Relaxed surfaces of CsTa25Te6Se4 (P4)

Miller indices refer to the conventional cell with roughly a = 7.6 Å, c = 14.6 Å. A slab's termination, or an adsorbate's site, needn't be the most stable one. Unless it was free, the lattice is the bulk crystal's, which may come from another functional.

A (130) slab (5 Cs, 20 Se, 125 Ta and 30 Te atoms), relaxed in r2SCAN+rVV10:
180
Lattice="14.6825 0 0 0 24.0337 0 0 0 27.9552" pbc="T T F"
Te 3.906 19.196 7.681
Se 10.782 19.126 8.095
Ta 2.636 6.411 8.244
Te 4.19 15.494 8.22
Ta 14.662 6.366 8.406
Ta 11.974 6.475 8.437
Ta 1.366 18.449 8.459
Ta 13.237 18.633 8.492
Se 10.713 15.469 8.563
Ta 2.645 3.384 8.705
Te 4.216 12.045 8.714
Ta 14.665 3.287 8.831
Ta 11.972 3.414 8.873
Te 10.392 12.032 8.856
Ta 13.239 15.916 8.89
Ta 1.499 15.657 8.984
Cs 7.714 23.767 8.975
Te 4.303 8.581 9.052
Ta 2.691 23.887 9.26
Ta 14.678 0.072 9.363
Se 10.576 8.546 9.387
Ta 11.951 23.915 9.408
Ta 13.146 12.05 9.569
Ta 1.523 12.153 9.562
Ta 1.519 8.497 9.692
Ta 2.879 20.767 9.703
Ta 13.238 8.536 9.758
Ta 14.676 20.665 9.811
Te 4.573 5.184 9.867
Ta 11.69 20.786 9.851
Ta 3.271 17.411 10.047
Se 10.369 5.178 10.082
Te 4.543 1.842 10.198
Ta 11.414 17.384 10.168
Ta 1.567 5.202 10.328
Se 10.402 1.852 10.413
Ta 13.196 5.213 10.382
Ta 3.279 14 10.484
Ta 0.022 17.379 10.521
Ta 11.488 13.975 10.572
Ta 1.605 1.902 10.743
Ta 14.673 14.057 10.745
Ta 13.167 1.909 10.798
Cs 7.523 7.394 10.893
Ta 3.236 10.523 10.889
Te 4.617 22.604 10.911
Ta 11.452 10.52 10.965
Se 10.358 22.635 11.099
Ta 0.036 10.551 11.16
Ta 1.565 22.599 11.253
Ta 13.188 22.598 11.289
Ta 3.243 7.223 11.458
Te 4.753 19.324 11.506
Ta 11.481 7.207 11.552
Te 9.894 19.3 11.643
Ta 0.053 7.183 11.7
Ta 1.683 19.261 11.678
Ta 13.04 19.275 11.719
Ta 3.328 3.77 12.04
Te 4.791 15.928 11.978
Ta 11.399 3.783 12.098
Se 10.264 15.868 12.082
Ta 0.052 3.807 12.221
Ta 1.732 15.889 12.158
Ta 13.074 15.908 12.166
Te 4.762 12.481 12.386
Ta 3.316 0.491 12.542
Ta 1.717 12.525 12.519
Se 10.263 12.5 12.453
Ta 13.1 12.509 12.535
Ta 11.419 0.496 12.604
Ta 0.052 0.481 12.661
Te 4.815 9.14 12.866
Se 10.209 9.128 12.891
Ta 1.72 9.131 12.974
Ta 13.077 9.13 12.989
Ta 0.046 21.141 13.138
Ta 3.274 21.152 13.092
Ta 11.451 21.167 13.149
Te 4.823 5.78 13.435
Se 10.207 5.782 13.429
Ta 1.74 5.75 13.48
Ta 13.073 5.748 13.491
Ta 0.054 17.806 13.618
Ta 3.32 17.82 13.553
Ta 11.429 17.796 13.591
Ta 1.764 2.403 13.978
Te 4.925 2.403 13.978
Te 9.744 2.403 13.978
Ta 13.026 2.403 13.978
Ta 0.069 14.42 13.978
Ta 3.329 14.42 13.978
Cs 7.582 14.42 13.978
Ta 11.502 14.42 13.978
Ta 0.054 11.034 14.337
Ta 3.32 11.021 14.403
Ta 11.429 11.044 14.365
Ta 1.74 23.091 14.475
Te 4.823 23.06 14.52
Se 10.207 23.058 14.526
Ta 13.073 23.092 14.464
Ta 0.046 7.699 14.817
Ta 11.451 7.673 14.806
Ta 3.274 7.688 14.863
Ta 1.72 19.709 14.981
Ta 13.077 19.711 14.967
Te 4.815 19.701 15.089
Se 10.209 19.712 15.064
Ta 0.052 4.326 15.294
Ta 3.316 4.316 15.413
Ta 11.419 4.311 15.351
Ta 1.717 16.315 15.436
Ta 13.1 16.332 15.42
Se 10.263 16.34 15.502
Te 4.762 16.36 15.569
Ta 0.052 1 15.734
Ta 13.074 12.932 15.789
Ta 1.732 12.951 15.797
Ta 3.328 1.036 15.915
Ta 11.399 1.024 15.857
Se 10.264 12.972 15.874
Te 4.791 12.912 15.977
Ta 13.04 9.566 16.236
Te 9.894 9.541 16.313
Ta 1.683 9.579 16.277
Ta 0.053 21.658 16.255
Te 4.753 9.517 16.449
Ta 11.481 21.634 16.403
Ta 3.243 21.617 16.497
Ta 1.565 6.242 16.703
Ta 13.188 6.242 16.666
Ta 0.036 18.289 16.795
Se 10.358 6.206 16.857
Te 4.617 6.236 17.045
Ta 11.452 18.321 16.99
Ta 3.236 18.317 17.066
Cs 7.523 21.446 17.062
Ta 1.605 2.905 17.213
Ta 13.167 2.898 17.158
Ta 14.673 14.783 17.21
Ta 0.022 11.461 17.434
Ta 11.488 14.866 17.384
Se 10.402 2.955 17.542
Ta 3.279 14.841 17.471
Ta 1.567 23.639 17.627
Ta 13.196 23.627 17.573
Te 4.543 2.965 17.758
Ta 11.414 11.456 17.788
Ta 3.271 11.429 17.908
Se 10.369 23.663 17.873
Ta 11.69 8.054 18.105
Ta 14.676 8.175 18.144
Te 4.573 23.657 18.088
Ta 13.238 20.305 18.197
Ta 2.879 8.074 18.253
Ta 1.519 20.344 18.263
Ta 1.523 16.688 18.393
Ta 13.146 16.79 18.386
Ta 11.951 4.925 18.548
Ta 14.678 4.735 18.592
Se 10.576 20.295 18.569
Ta 2.691 4.954 18.695
Te 4.303 20.259 18.903
Cs 7.714 5.073 18.98
Ta 1.499 13.183 18.972
Ta 11.972 1.393 19.082
Ta 14.665 1.519 19.124
Ta 13.239 12.925 19.065
Te 10.392 16.809 19.099
Te 4.216 16.795 19.241
Ta 2.645 1.423 19.25
Se 10.713 13.372 19.392
Ta 13.237 10.207 19.463
Ta 1.366 10.392 19.496
Ta 11.974 22.365 19.519
Ta 14.662 22.475 19.55
Te 4.19 13.347 19.735
Ta 2.636 22.429 19.711
Se 10.782 9.714 19.86
Te 3.906 9.645 20.274
